Relaxed structures from a DFT study of these cases:
- tetrakis(dimethylamido)hafnium adsorbed on a full inhibitor layer of hexafluoroacetylacetone (enol) (bound by Hhfac + OH* → C5HO2F6* + H2O; 2.5 per nm²) on amorphous HfO2 with 6.7 OH per nm²
- the reaction Hf(NMe2)4 → HfC8H24N4(H)* (in which the surface's O-H bond parts, with what it took from the surface in brackets; Hf(NMe2)4 = tetrakis(dimethylamido)hafnium) at a full inhibitor layer of hexafluoroacetylacetone (enol) (bound by Hhfac + OH* → C5HO2F6* + H2O; 2.5 per nm²) on amorphous HfO2 with 6.7 OH per nm²
- the reaction O-H* + Hf(NMe2)4 → O-Hf(NMe2)3* + HNMe2 (Hf(NMe2)4 = tetrakis(dimethylamido)hafnium) at a full inhibitor layer of hexafluoroacetylacetone (enol) (bound by Hhfac + OH* → C5HO2F6* + H2O; 2.5 per nm²) on amorphous HfO2 with 6.7 OH per nm²
- the reaction [C5HF6O2]* + Hf(NMe2)4 → NMe2* + [C5HF6O2]Hf(NMe2)3* (Hf(NMe2)4 = tetrakis(dimethylamido)hafnium) at a full inhibitor layer of hexafluoroacetylacetone (enol) (bound by Hhfac + OH* → C5HO2F6* + H2O; 2.5 per nm²) on amorphous HfO2 with 6.7 OH per nm²
- tetrakis(dimethylamido)hafnium adsorbed on a full inhibitor layer of hexafluoroacetylacetone (enol) (bound by Hhfac + OH* → C5HO2F6* + H2O; 2.5 per nm²), less one molecule per cell, on amorphous HfO2 with 6.7 OH per nm²
- the reaction Hf(NMe2)4 → HfC8H24N4(H)* (in which the surface's O-H bond parts, with what it took from the surface in brackets; Hf(NMe2)4 = tetrakis(dimethylamido)hafnium) at a full inhibitor layer of hexafluoroacetylacetone (enol) (bound by Hhfac + OH* → C5HO2F6* + H2O; 2.5 per nm²), less one molecule per cell, on amorphous HfO2 with 6.7 OH per nm²
- the reaction O-H* + Hf(NMe2)4 → O-Hf(NMe2)3* + HNMe2 (Hf(NMe2)4 = tetrakis(dimethylamido)hafnium) at a full inhibitor layer of hexafluoroacetylacetone (enol) (bound by Hhfac + OH* → C5HO2F6* + H2O; 2.5 per nm²), less one molecule per cell, on amorphous HfO2 with 6.7 OH per nm²
- the reaction [C5HF6O2]* + Hf(NMe2)4 → NMe2* + [C5HF6O2]Hf(NMe2)3* (Hf(NMe2)4 = tetrakis(dimethylamido)hafnium) at a full inhibitor layer of hexafluoroacetylacetone (enol) (bound by Hhfac + OH* → C5HO2F6* + H2O; 2.5 per nm²), less one molecule per cell, on amorphous HfO2 with 6.7 OH per nm²

They can include metastable forms and reference structures, such as a clean host or a free molecule. Learned potentials proposed many of the starting structures, and made any amorphous part.

A slab (C23F18H38Hf29N4O66), relaxed in r2SCAN+rVV10 with the first 49 atoms held:
178
Lattice="11.0452 0 0 -0.3012 10.8186 0 0 0 35" pbc="T T F"
H 3.936 6.808 6
O 4.147 7.473 6.655
H 0.503 1.544 7.021
H 2.618 3.776 7.005
O 1.034 0.885 7.479
O 1.971 3.436 7.627
H 6.892 8.544 7.691
O 1.544 9.102 7.87
O 9.528 8.735 8.066
Hf 3.057 7.979 8.209
H 4.377 10.627 8.22
O 2.018 6.307 8.3
O 4.565 9.685 8.311
O 6.901 8.257 8.61
Hf -0.088 9.996 8.559
O 10.165 4.413 8.75
Hf 2.333 1.742 8.914
O 4.261 1.958 8.916
Hf 1.026 4.792 8.981
H 6.879 6.044 8.958
O 9.872 0.572 9.287
O 6.962 5.309 9.578
O 7.571 2.533 9.751
Hf 8.725 8.243 9.782
O 1.72 0.124 9.932
Hf 5.617 9.168 10.042
O 1.548 3.061 10.13
Hf 8.717 4.309 10.109
O 3.958 7.954 10.117
Hf 5.618 2.347 10.356
O 9.403 6.454 10.389
O 10.53 9.066 10.431
O 5.564 0.263 10.567
Hf 8.797 1.012 10.78
O 7.66 9.826 10.836
O 0.983 5.385 10.872
O 5.046 4.194 10.951
O 6.887 7.56 10.973
O 9.74 2.813 11.216
Hf 6.206 5.764 11.69
O 1.466 8.172 11.661
Hf 0.733 10.249 11.7
Hf -0.152 6.857 11.828
Hf 0.517 3.438 11.92
O 7.726 4.499 11.956
O 4.279 2.079 12.061
O 6.846 1.814 12.203
Hf 3.387 7.977 12.179
O 5.192 9.052 12.168
O 9.958 0.184 12.26
O 0.997 1.5 12.35
O 4.187 6.144 12.384
O 10.285 5.042 12.596
O 2.793 10.171 12.576
Hf 5.154 0.311 12.652
Hf 7.387 8.71 12.727
Hf 4.047 3.924 12.837
O 9.412 8.119 12.774
O 2.063 4.117 13.21
O 6.836 6.865 13.428
O 6.684 10.471 13.504
Hf 7.405 3.191 13.607
O 5.778 4.366 13.638
O 0.427 9.91 13.715
O 0.39 6.875 13.91
Hf 10.744 1.073 13.985
O -0.042 3.156 14.201
O 8.823 1.791 14.299
O 3.04 8.057 14.277
O 4.427 0.198 14.55
Hf 10.259 5.148 14.576
O 3.777 2.77 14.686
Hf 10.136 8.633 14.724
Hf 2.246 10.125 14.736
O 8.279 4.775 14.791
O 7.913 8.73 14.816
O 1.529 1.184 15.046
O 6.487 1.954 15.097
Hf 1.883 3.308 15.117
H 4.868 7.314 15.128
Hf 7.843 0.208 15.159
Hf 7.501 6.709 15.324
Hf 1.849 6.862 15.424
O 9.558 10.535 15.362
O 3.225 5.213 15.565
O 9.527 6.857 15.61
O 0.786 5.036 15.832
O 5.444 6.944 15.824
O 0.933 8.647 15.848
Hf 4.753 1.562 16.045
O 6.427 0.044 16.645
O 3.102 10.575 16.66
H 6.186 3.668 16.761
O 5.224 3.635 16.851
Hf 4.476 5.544 16.997
O 2.674 2.524 17.08
F 0.045 2.679 17.168
O 7.099 5.473 17.154
O 2.979 7.164 17.183
H 5.987 10.089 17.201
O 7.668 8.087 17.266
H 2.492 10.588 17.405
H 3.119 8.069 17.478
F 0.327 0.613 17.775
F 7.968 3.067 18.043
C 0.608 1.88 18.102
C 2.13 2.057 18.133
C 7.838 5.424 18.204
O 4.958 1.504 18.318
C 8.327 7.77 18.266
O 3.195 4.887 18.64
F 10.309 8.934 18.622
F 8.479 10.099 18.74
C 8.545 6.462 18.751
O 5.26 6.637 18.775
C 7.834 4.075 18.922
C 9.023 8.916 19.02
F 0.582 4.873 19.147
C 4.192 1.514 19.288
C 2.784 1.611 19.259
F 0.02 2.136 19.27
F 6.662 3.904 19.563
C 2.786 5.536 19.639
H 9.152 6.304 19.629
F 8.814 3.974 19.821
C 4.695 6.985 19.842
F 5.969 8.972 19.927
H 2.216 1.379 20.149
C 1.416 5.085 20.17
C 3.449 6.565 20.301
F 9.006 8.746 20.349
F 6.137 1.104 20.59
H 8.871 1.256 20.714
C 4.852 1.419 20.677
C 5.53 7.953 20.689
H 1.958 9.772 20.743
H 0.254 10.267 20.69
F 1.526 3.943 20.867
F 0.856 5.998 20.977
H 0.677 8.593 21.061
H 3.022 7.001 21.191
F 6.603 7.313 21.176
C 0.973 9.64 21.222
F 4.745 2.604 21.308
F 4.239 0.498 21.443
H 10.031 2.255 21.604
C 9.123 1.652 21.709
F 4.854 8.469 21.717
H 8.307 2.331 22.004
H 7.455 10.179 21.971
N 1.012 9.983 22.625
N 9.316 0.596 22.682
C 7.803 10.655 22.898
H 3.012 9.388 22.988
H 2.57 3.312 23.109
H 1.804 8.108 23.223
H 7.284 0.475 23.26
C 1.992 9.19 23.34
H 0.239 4.162 23.429
H 2.936 1.654 23.608
H 7.963 9.869 23.64
Hf 0.049 0.404 23.651
N 0.937 2.217 23.9
C 2.347 2.539 23.86
H 10.106 3.111 24.229
C 0.123 3.378 24.194
H 1.961 9.41 24.412
H 10.026 8.591 24.477
H 2.702 2.92 24.83
H 0.384 3.827 25.164
C 10.099 8.99 25.496
N 10.501 10.381 25.477
H -0.221 8.363 26.036
H 9.119 8.848 25.977
C 10.972 0.102 26.806
H 0.243 1.145 26.755
H 10.037 0.058 27.385
H 0.384 10.364 27.378

A slab (C23F18H38Hf29N4O66), relaxed in r2SCAN+rVV10 with the first 49 atoms held:
178
Lattice="11.0452 0 0 -0.3012 10.8186 0 0 0 35" pbc="T T F"
H 3.936 6.808 6
O 4.147 7.473 6.655
H 0.503 1.544 7.021
H 2.618 3.776 7.005
O 1.034 0.885 7.479
O 1.971 3.436 7.627
H 6.892 8.544 7.691
O 1.544 9.102 7.869
O 9.528 8.735 8.066
Hf 3.057 7.979 8.209
H 4.377 10.627 8.22
O 2.018 6.307 8.3
O 4.565 9.685 8.311
O 6.901 8.257 8.61
Hf -0.088 9.996 8.559
O 10.165 4.413 8.75
Hf 2.333 1.742 8.914
O 4.261 1.958 8.916
Hf 1.026 4.792 8.981
H 6.879 6.044 8.958
O 9.872 0.572 9.287
O 6.962 5.309 9.578
O 7.571 2.533 9.751
Hf 8.725 8.243 9.782
O 1.72 0.124 9.932
Hf 5.617 9.168 10.042
O 1.548 3.061 10.13
Hf 8.717 4.309 10.109
O 3.958 7.954 10.117
Hf 5.618 2.347 10.356
O 9.403 6.454 10.389
O 10.53 9.066 10.431
O 5.564 0.263 10.567
Hf 8.797 1.012 10.78
O 7.66 9.826 10.836
O 0.983 5.385 10.872
O 5.046 4.194 10.951
O 6.887 7.56 10.973
O 9.74 2.813 11.216
Hf 6.206 5.764 11.69
O 1.466 8.172 11.661
Hf 0.733 10.249 11.7
Hf -0.152 6.857 11.828
Hf 0.517 3.438 11.92
O 7.726 4.499 11.956
O 4.279 2.079 12.061
O 6.846 1.814 12.203
Hf 3.387 7.977 12.179
O 5.192 9.052 12.168
O 9.961 0.181 12.258
O 0.997 1.498 12.342
O 4.185 6.144 12.381
Hf 5.163 0.314 12.65
O 10.288 5.044 12.595
O 2.796 10.174 12.579
Hf 7.383 8.698 12.739
Hf 4.048 3.926 12.832
O 9.407 8.115 12.781
O 2.063 4.112 13.204
O 6.823 6.866 13.452
O 6.688 10.466 13.509
Hf 7.406 3.197 13.605
O 5.779 4.368 13.625
O 0.426 9.905 13.715
O 0.389 6.877 13.912
Hf 10.745 1.073 13.976
O -0.042 3.157 14.193
O 8.826 1.794 14.291
O 3.025 8.056 14.276
O 4.436 0.214 14.549
Hf 10.259 5.149 14.576
O 3.789 2.785 14.687
Hf 10.129 8.639 14.73
Hf 2.254 10.137 14.725
O 8.283 4.782 14.772
O 7.914 8.726 14.838
O 1.544 1.184 15.014
O 6.496 1.96 15.093
Hf 1.88 3.312 15.109
Hf 7.844 0.218 15.159
H 4.914 7.216 15.184
Hf 7.521 6.699 15.359
Hf 1.83 6.879 15.425
O 9.558 10.543 15.356
O 3.19 5.199 15.542
O 9.54 6.86 15.628
O 0.775 5.034 15.837
O 5.466 6.845 15.898
O 0.921 8.652 15.862
Hf 4.765 1.582 16.04
O 3.116 10.579 16.647
O 6.434 0.068 16.659
O 5.262 3.678 16.846
H 6.227 3.738 16.896
O 2.709 2.498 17.049
Hf 4.374 5.506 17.019
F 0.081 2.547 17.06
O 7.348 5.402 17.191
O 3.021 7.208 17.164
H 5.982 10.097 17.189
O 7.523 8.059 17.295
H 3.186 8.124 17.415
H 2.497 10.57 17.385
F 0.474 0.482 17.616
C 0.649 1.753 17.997
C 2.151 2.027 18.097
F 8.721 3.232 18.114
O 4.978 1.589 18.345
C 8 5.465 18.282
O 2.829 4.854 18.428
C 8.089 7.845 18.385
F 9.124 9.953 18.579
C 8.487 6.601 18.895
H 1.21 9.442 18.949
C 8.156 4.104 18.967
F 0.329 4.639 18.99
O 5.193 6.035 19.021
F -0.008 1.923 19.141
H 3.639 10.042 19.084
H 1.642 7.746 19.169
C 8.305 9.112 19.229
C 4.203 1.63 19.307
C 2.789 1.661 19.256
F 6.95 3.613 19.292
H 4.094 8.372 19.363
F 7.14 9.749 19.422
C 2.537 5.206 19.597
C 1.424 8.677 19.713
H 9.003 6.531 19.839
C 3.738 9.28 19.871
C 1.1 4.89 20.045
H 2.215 1.394 20.133
F 8.894 4.146 20.079
C 4.695 6.077 20.182
H 0.504 8.513 20.281
F 8.845 8.862 20.43
C 3.388 5.782 20.535
H 4.544 9.599 20.536
N 2.507 9.068 20.589
F 6.076 1.175 20.713
C 4.857 1.699 20.702
F 0.559 5.905 20.732
F 1.088 3.815 20.858
F 6.288 7.64 20.984
F 4.943 2.99 21.073
H -0.129 10.646 21.167
C 5.679 6.484 21.287
F 6.63 5.548 21.42
H 3.037 5.956 21.541
F 4.117 1.072 21.638
H 0.247 1.519 21.678
C 0.216 0.483 22.043
H 5.476 9.827 22.434
F 5.08 6.637 22.474
H 10.312 0.364 22.589
Hf 2.231 9.353 22.601
H 10.277 6.912 22.715
H 10.267 8.681 22.806
N 1.361 0.175 22.873
H 1.336 5.699 23.329
N 1.077 7.801 23.254
C 10.676 7.778 23.265
C 5.287 9.721 23.503
H 1.653 2.149 23.577
N 3.892 9.451 23.765
C 1.635 6.615 23.863
H 2.729 6.658 23.871
H 5.932 8.911 23.871
C 1.5 1.126 23.955
H 5.616 10.651 23.99
H 10.278 7.72 24.291
H 2.358 0.876 24.584
H 0.606 1.148 24.597
H 1.305 6.495 24.907
C 3.638 9.276 25.185
H 2.574 9.086 25.371
H 4.198 8.424 25.596
H 3.92 10.168 25.763

A slab (C23F18H38Hf29N4O66), relaxed in r2SCAN+rVV10 with the first 49 atoms held:
178
Lattice="11.0452 0 0 -0.3012 10.8186 0 0 0 35" pbc="T T F"
H 3.936 6.808 6
O 4.147 7.473 6.655
H 0.503 1.544 7.021
H 2.618 3.776 7.005
O 1.034 0.885 7.479
O 1.971 3.436 7.627
H 6.892 8.544 7.691
O 1.544 9.102 7.87
O 9.528 8.735 8.066
Hf 3.057 7.979 8.209
H 4.377 10.627 8.22
O 2.018 6.307 8.3
O 4.565 9.685 8.311
O 6.901 8.257 8.61
Hf -0.088 9.996 8.559
O 10.165 4.413 8.75
Hf 2.333 1.742 8.914
O 4.261 1.958 8.916
Hf 1.026 4.792 8.981
H 6.879 6.044 8.958
O 9.872 0.572 9.287
O 6.962 5.309 9.578
O 7.571 2.533 9.751
Hf 8.725 8.243 9.782
O 1.72 0.124 9.932
Hf 5.617 9.168 10.042
O 1.548 3.061 10.13
Hf 8.717 4.309 10.109
O 3.958 7.954 10.117
Hf 5.618 2.347 10.356
O 9.403 6.454 10.389
O 10.53 9.066 10.431
O 5.564 0.263 10.567
Hf 8.797 1.012 10.78
O 7.66 9.826 10.836
O 0.983 5.385 10.872
O 5.046 4.194 10.951
O 6.887 7.56 10.973
O 9.74 2.813 11.216
Hf 6.206 5.764 11.69
O 1.466 8.172 11.661
Hf 0.733 10.249 11.7
Hf -0.152 6.857 11.828
Hf 0.517 3.438 11.92
O 7.726 4.499 11.956
O 4.279 2.079 12.061
O 6.846 1.814 12.203
Hf 3.387 7.977 12.179
O 5.192 9.052 12.168
O 9.958 0.184 12.261
O 0.997 1.499 12.35
O 4.187 6.144 12.384
O 10.284 5.042 12.596
O 2.792 10.171 12.577
Hf 5.155 0.312 12.652
Hf 7.388 8.709 12.728
Hf 4.047 3.924 12.837
O 9.413 8.119 12.774
O 2.063 4.117 13.21
O 6.836 6.865 13.429
O 6.684 10.471 13.504
Hf 7.405 3.191 13.608
O 5.779 4.367 13.637
O 0.427 9.911 13.715
O 0.392 6.874 13.909
Hf 10.744 1.073 13.985
O -0.043 3.156 14.199
O 8.823 1.79 14.3
O 3.04 8.057 14.277
O 4.427 0.198 14.55
Hf 10.259 5.148 14.576
O 3.778 2.771 14.685
Hf 10.135 8.634 14.724
Hf 2.247 10.125 14.736
O 8.279 4.774 14.791
O 7.913 8.73 14.816
O 1.528 1.185 15.047
O 6.487 1.954 15.096
Hf 1.882 3.308 15.116
H 4.869 7.306 15.127
Hf 7.843 0.207 15.159
Hf 7.502 6.708 15.325
Hf 1.848 6.863 15.424
O 9.559 10.535 15.363
O 3.225 5.213 15.564
O 9.528 6.857 15.609
O 0.786 5.036 15.831
O 5.445 6.939 15.824
O 0.933 8.647 15.848
Hf 4.753 1.563 16.045
O 6.425 0.044 16.644
O 3.102 10.577 16.66
H 6.189 3.671 16.767
O 5.226 3.636 16.852
Hf 4.474 5.542 16.997
O 2.678 2.527 17.078
F 0.05 2.687 17.164
O 7.108 5.467 17.159
O 2.976 7.161 17.184
H 5.984 10.09 17.199
O 7.661 8.081 17.261
H 2.491 10.591 17.405
H 3.112 8.065 17.487
F 0.326 0.623 17.78
C 0.61 1.891 18.102
C 2.133 2.063 18.132
F 7.977 3.066 18.057
C 7.845 5.425 18.209
O 4.96 1.505 18.318
C 8.322 7.772 18.262
O 3.204 4.887 18.647
F 10.295 8.951 18.599
F 8.459 10.106 18.714
C 8.548 6.468 18.753
O 5.266 6.642 18.771
C 7.843 4.077 18.932
C 9.011 8.929 19.005
F 0.592 4.877 19.158
C 4.194 1.515 19.288
C 2.786 1.617 19.258
F 0.022 2.153 19.268
F 6.67 3.909 19.573
C 2.796 5.541 19.644
H 9.154 6.318 19.633
F 8.822 3.979 19.832
C 4.703 6.992 19.837
F 5.972 8.982 19.915
H 2.217 1.386 20.147
C 1.428 5.091 20.179
C 3.458 6.575 20.3
F 9.001 8.773 20.335
F 6.14 1.108 20.587
H 8.866 1.144 20.72
C 4.853 1.415 20.676
C 5.54 7.963 20.68
H 1.955 9.793 20.726
H 0.258 10.313 20.666
F 1.543 3.948 20.876
H 0.653 8.614 20.943
F 0.869 6.002 20.987
H 3.032 7.014 21.189
F 6.616 7.325 21.163
C 0.958 9.645 21.176
F 4.739 2.595 21.316
F 4.245 0.484 21.435
H 10.071 2.106 21.592
C 9.131 1.554 21.705
F 4.867 8.477 21.71
H 8.353 2.286 21.972
H 7.356 10.149 22.024
N 0.971 9.9 22.597
N 9.26 0.522 22.714
C 7.711 10.647 22.937
H 2.952 9.248 22.957
H 2.562 3.124 23.133
H 1.717 7.978 23.094
H 7.216 0.519 23.255
C 1.922 9.048 23.28
H 0.271 4.056 23.405
Hf 0.001 0.289 23.657
H 2.879 1.475 23.692
H 7.822 9.888 23.715
N 0.89 2.098 23.934
C 2.31 2.383 23.905
H 10.082 3.059 24.194
C 0.107 3.292 24.181
H 9.879 8.531 24.343
H 1.876 9.203 24.361
H 2.661 2.786 24.867
H 0.359 3.751 25.148
C 10.006 8.847 25.388
N 10.482 10.214 25.458
H 10.714 8.142 25.851
H 9.035 8.719 25.888
H 0.334 0.858 26.825
C 10.706 10.651 26.815
H 0.399 10.016 27.329
H 9.782 10.618 27.411

A slab (C15F18H14Hf28O66), relaxed in r2SCAN+rVV10 with the first 49 atoms held:
141
Lattice="11.0452 0 0 -0.3012 10.8186 0 0 0 30" pbc="T T F"
H 3.936 6.808 6
O 4.147 7.473 6.655
H 0.503 1.544 7.021
H 2.618 3.776 7.005
O 1.034 0.885 7.479
O 1.971 3.436 7.627
H 6.892 8.544 7.691
O 1.544 9.102 7.87
O 9.528 8.735 8.066
Hf 3.057 7.979 8.209
H 4.377 10.627 8.22
O 2.018 6.307 8.3
O 4.565 9.685 8.312
O 6.901 8.257 8.61
Hf -0.088 9.996 8.559
O 10.165 4.413 8.75
Hf 2.333 1.742 8.914
O 4.261 1.958 8.916
Hf 1.026 4.792 8.981
H 6.879 6.044 8.958
O 9.872 0.572 9.287
O 6.962 5.309 9.578
O 7.571 2.533 9.751
Hf 8.725 8.243 9.782
O 1.72 0.124 9.932
Hf 5.617 9.168 10.042
O 1.548 3.061 10.13
Hf 8.717 4.309 10.109
O 3.958 7.954 10.117
Hf 5.618 2.347 10.356
O 9.403 6.454 10.389
O 10.53 9.066 10.431
O 5.564 0.263 10.567
Hf 8.797 1.012 10.78
O 7.66 9.826 10.836
O 0.983 5.385 10.872
O 5.046 4.194 10.951
O 6.887 7.56 10.973
O 9.74 2.813 11.216
Hf 6.206 5.764 11.69
O 1.466 8.172 11.661
Hf 0.733 10.249 11.7
Hf -0.152 6.857 11.828
Hf 0.517 3.438 11.92
O 7.726 4.499 11.956
O 4.279 2.079 12.061
O 6.846 1.814 12.203
Hf 3.387 7.977 12.179
O 5.192 9.052 12.168
O 9.958 0.183 12.259
O 0.997 1.499 12.349
O 4.187 6.144 12.383
O 10.284 5.042 12.596
O 2.792 10.172 12.575
Hf 5.155 0.311 12.652
Hf 7.388 8.708 12.729
Hf 4.048 3.925 12.837
O 9.413 8.119 12.775
O 2.063 4.116 13.208
O 6.839 6.863 13.431
O 6.685 10.469 13.505
Hf 7.405 3.191 13.607
O 5.778 4.365 13.638
O 0.426 9.91 13.713
O 0.393 6.873 13.908
Hf 10.743 1.073 13.983
O -0.043 3.156 14.198
O 8.823 1.791 14.3
O 3.04 8.06 14.274
O 4.428 0.197 14.549
Hf 10.261 5.148 14.576
O 3.776 2.769 14.687
Hf 10.136 8.635 14.725
Hf 2.245 10.124 14.734
O 8.28 4.774 14.795
O 7.913 8.728 14.82
O 1.526 1.184 15.043
O 6.486 1.952 15.095
Hf 1.88 3.307 15.115
H 4.878 7.325 15.134
Hf 7.843 0.207 15.161
Hf 7.508 6.709 15.33
Hf 1.851 6.862 15.421
O 9.558 10.535 15.36
O 3.232 5.22 15.555
O 9.533 6.856 15.61
O 0.79 5.034 15.83
O 5.453 6.955 15.83
O 0.933 8.647 15.845
Hf 4.752 1.561 16.044
O 6.429 0.048 16.649
O 3.101 10.575 16.657
O 5.217 3.634 16.849
H 6.181 3.666 16.769
Hf 4.479 5.548 16.991
O 2.65 2.525 17.08
F 0.013 2.666 17.164
O 7.094 5.478 17.166
O 2.987 7.175 17.172
H 5.995 10.1 17.216
O 7.703 8.084 17.284
H 3.141 8.084 17.449
H 2.491 10.592 17.401
F 0.305 0.6 17.766
C 0.578 1.868 18.096
C 2.102 2.048 18.126
F 7.924 3.062 18.066
C 7.818 5.42 18.226
O 4.939 1.501 18.32
C 8.34 7.759 18.295
O 3.169 4.889 18.605
F 10.323 8.913 18.738
C 8.533 6.448 18.783
O 5.242 6.635 18.787
F 8.494 10.086 18.774
C 7.779 4.069 18.945
F 0.566 4.808 19.074
C 9.019 8.9 19.076
C 2.757 1.589 19.247
C 4.165 1.492 19.283
F -0.01 2.117 19.265
F 6.587 3.914 19.552
C 2.744 5.54 19.595
H 9.12 6.282 19.672
C 4.656 6.979 19.843
F 8.73 3.95 19.872
F 5.911 8.976 19.974
H 2.183 1.343 20.129
C 1.361 5.106 20.105
C 3.4 6.562 20.274
F 8.947 8.73 20.403
F 6.101 1.09 20.612
C 4.805 1.359 20.679
C 5.466 7.946 20.716
F 0.762 6.068 20.821
F 1.466 4.02 20.887
H 2.959 6.992 21.158
F 6.533 7.31 21.219
F 4.202 0.384 21.384
F 4.643 2.509 21.36
F 4.761 8.443 21.734

A slab (C23F18H38Hf29N4O66), relaxed in r2SCAN+rVV10 with the first 49 atoms held:
178
Lattice="11.0452 0 0 -0.3012 10.8186 0 0 0 35" pbc="T T F"
H 3.936 6.808 6
O 4.147 7.473 6.655
H 0.503 1.544 7.021
H 2.618 3.776 7.005
O 1.034 0.885 7.479
O 1.971 3.436 7.627
H 6.892 8.544 7.691
O 1.544 9.102 7.869
O 9.528 8.735 8.066
Hf 3.057 7.979 8.209
H 4.377 10.627 8.22
O 2.018 6.307 8.3
O 4.565 9.685 8.311
O 6.901 8.257 8.61
Hf -0.088 9.996 8.559
O 10.165 4.413 8.75
Hf 2.333 1.742 8.914
O 4.261 1.958 8.916
Hf 1.026 4.792 8.981
H 6.879 6.044 8.958
O 9.872 0.572 9.287
O 6.962 5.309 9.578
O 7.571 2.533 9.751
Hf 8.725 8.243 9.782
O 1.72 0.124 9.932
Hf 5.617 9.168 10.042
O 1.548 3.061 10.13
Hf 8.717 4.309 10.109
O 3.958 7.954 10.117
Hf 5.618 2.347 10.356
O 9.403 6.454 10.389
O 10.53 9.066 10.431
O 5.564 0.263 10.567
Hf 8.797 1.012 10.78
O 7.66 9.826 10.836
O 0.983 5.385 10.872
O 5.046 4.194 10.951
O 6.887 7.56 10.973
O 9.74 2.813 11.216
Hf 6.206 5.764 11.69
O 1.466 8.172 11.661
Hf 0.733 10.249 11.7
Hf -0.152 6.857 11.828
Hf 0.517 3.438 11.92
O 7.726 4.499 11.956
O 4.279 2.079 12.061
O 6.846 1.814 12.203
Hf 3.387 7.977 12.179
O 5.192 9.052 12.168
O 9.98 0.159 12.235
O 0.999 1.496 12.349
O 4.15 6.133 12.384
Hf 5.188 0.324 12.64
O 10.307 5.044 12.637
O 2.818 10.165 12.571
Hf 7.371 8.691 12.748
Hf 4.033 3.93 12.803
O 9.398 8.104 12.776
O 2.049 4.073 13.212
O 6.775 6.872 13.45
O 6.676 10.459 13.532
Hf 7.429 3.227 13.609
O 5.779 4.37 13.584
O 0.449 9.882 13.725
O 0.388 6.891 13.926
Hf 10.719 1.037 13.957
O 8.816 1.76 14.23
O -0.077 3.124 14.229
O 3.063 8.1 14.3
O 4.379 0.468 14.473
Hf 10.328 5.156 14.618
O 3.772 3.01 14.75
O 8.313 4.804 14.731
Hf 10.128 8.601 14.728
Hf 2.329 10.178 14.687
O 7.921 8.7 14.833
O 1.536 1.147 14.999
Hf 1.839 3.167 15.107
Hf 7.85 0.22 15.168
O 6.562 2.056 15.157
Hf 7.479 6.691 15.349
O 9.554 10.525 15.343
Hf 1.889 6.976 15.498
H 4.842 7.225 15.536
O 1.068 5.009 15.703
O 9.546 6.84 15.657
O 0.917 8.626 15.913
Hf 4.827 1.738 16.068
O 5.538 6.859 16.098
O 3.262 10.562 16.541
O 6.39 0.037 16.571
H 6.11 3.906 16.723
O 5.156 3.827 16.867
O 3.123 6.46 16.932
H 5.845 10.051 17.041
O 2.725 2.385 17.094
F 9.823 4.251 17.143
O 7.251 5.511 17.216
F 0.099 2.153 17.292
O 7.592 8.128 17.35
F 0.792 0.099 17.379
H 2.833 10.309 17.361
Hf 4.763 5.778 17.846
C 0.826 1.273 18.013
F 8.185 3.111 18.002
H 1.636 8.791 17.983
C 2.291 1.702 18.084
C 8.154 5.495 18.13
O 5.165 1.594 18.22
C 8.93 4.193 18.194
F 9.795 9.517 18.32
C 8.192 7.864 18.403
H 0.141 7.255 18.553
O 3.245 4.598 18.944
C 8.554 6.578 18.864
H 2.523 6.851 18.903
H 3.121 9.073 18.938
C 2.072 8.775 18.984
C 3.025 1.188 19.133
C 8.775 9.105 19.096
F 0.234 1.107 19.194
C 4.43 1.236 19.151
F 7.89 10.1 19.163
F 9.651 4.05 19.293
O 6.043 4.626 19.413
O 4.644 6.933 19.406
H 0.619 5.838 19.494
C 0.62 6.923 19.483
F 1.048 3.459 19.635
N 1.995 7.423 19.558
H 1.525 9.476 19.607
H 9.207 6.458 19.712
H 2.509 0.719 19.956
C 3.276 4.081 20.091
F 5.005 10.138 20.132
C 5.182 0.65 20.348
H 0.028 7.283 20.323
F 9.27 8.887 20.318
F 6.409 1.151 20.445
H 6.611 8.052 20.35
C 5.682 4.129 20.499
C 1.889 3.696 20.651
C 4.378 3.822 20.895
F 7.86 3.278 20.951
Hf 3.784 7.465 21.292
H 0.783 8.798 21.324
F 1.933 2.608 21.436
F 1.331 4.67 21.372
C 6.796 8.143 21.422
F 4.551 0.839 21.502
C 6.812 3.878 21.517
H 7.105 9.177 21.636
H 7.64 7.492 21.687
H 1.14 10.47 21.782
H 4.217 3.366 21.855
F 7.243 5.058 22.002
C 1.329 9.411 22.037
N 2.742 9.101 22.078
N 5.609 7.779 22.153
F 6.419 3.132 22.559
H 1.186 6.922 22.729
N 3.176 6.197 22.787
H 0.855 9.25 23.018
H 4.373 9.778 23.244
H 4.97 5.208 23.26
C 3.287 9.763 23.257
H 2.942 10.805 23.319
C 1.875 6.411 23.402
H 3.496 4.284 23.64
C 3.943 5.292 23.609
C 5.902 7.796 23.573
H 1.408 5.457 23.679
H 6.66 7.041 23.829
H 6.306 8.772 23.884
H 5.009 7.603 24.165
H 2.959 9.27 24.187
H 1.958 7.011 24.32
H 3.977 5.64 24.653
